Pd2Cu2Zn (I4/mmm)

Pd2Cu2Zn was built from Pd2Au2Zn (I4/mmm; itself a constructed crystal) by replacing Au by Cu.

r2SCAN: meta-GGA DFT (our DFT code), gave the structure
HSE06: hybrid DFT (our DFT code), relaxed for itself
PBEsol: plane-wave DFT (our DFT code), relaxed for itself
PET-OMat-S: machine-learned potential, relaxed for itself

Computing times, on virtual CPUs of a shared AMD EPYC server
Method | k-points | One run
r2SCAN (our DFT code) | 12×12×12 | 54 s on 1 CPU
PBEsol (our DFT code) | 12×12×12 | 44 s on 1 CPU
SCAN (VASP) | 12×12×12 | not given
r2SCAN-L (VASP) | 12×12×12 | not given
HSE06 (our DFT code) | 10×10×10 | 41 s on 8 CPUs
PET-OMat-S | n/a | under 1 s on 1 CPU
One run is the wall time to compute the 5-atom cell from scratch, at fixed geometry with those k-points, plus any analysis of its bands, orbitals and charges, which differs between methods.

HSE06 tends to make a metal's bands too wide and its moments too large, so a GGA is often nearer to measurement. The density of states is a broadened average over interpolated bands, and can be 20% or more from the value at the Fermi level itself.

Property | r2SCAN | HSE06 | PBEsol | PET-OMat-S
Formation energy (eV/atom) | −0.314 | −0.414 | −0.297 | −0.300
Volume per atom (Å³) | 13.13 | 13.45 | 12.92 | 13.57
Bulk modulus (GPa) | n/a | 143 | 175 | 145
Density of states at E_F (states/eV per atom) | 0.24 | 0.19 | 0.25 | n/a
Shear modulus (GPa) | n/a | 50 | 58 | 46
Debye temperature from elasticity (K) | n/a | 315 | 338 | 304
Highest phonon at Γ (cm⁻¹) | 222 | 210 | 230 | 212

It has no band gap in r2SCAN. It has none in HSE06 either.

At 0 K, r2SCAN finds no imaginary vibration at the zone centre.

The crystal is tetragonal (I4/mmm). Its primitive cell in POSCAR format:
Pd2Cu2Zn
1.0
0 -2.9092 0
-2.9092 0 0
1.4546 -1.4546 -7.7547
Zn Pd Cu
1 2 2
Direct
0 0 0
0.3972 0.6028 0.2056
0.6028 0.3972 0.7944
0.2075 0.7925 0.585
0.7925 0.2075 0.415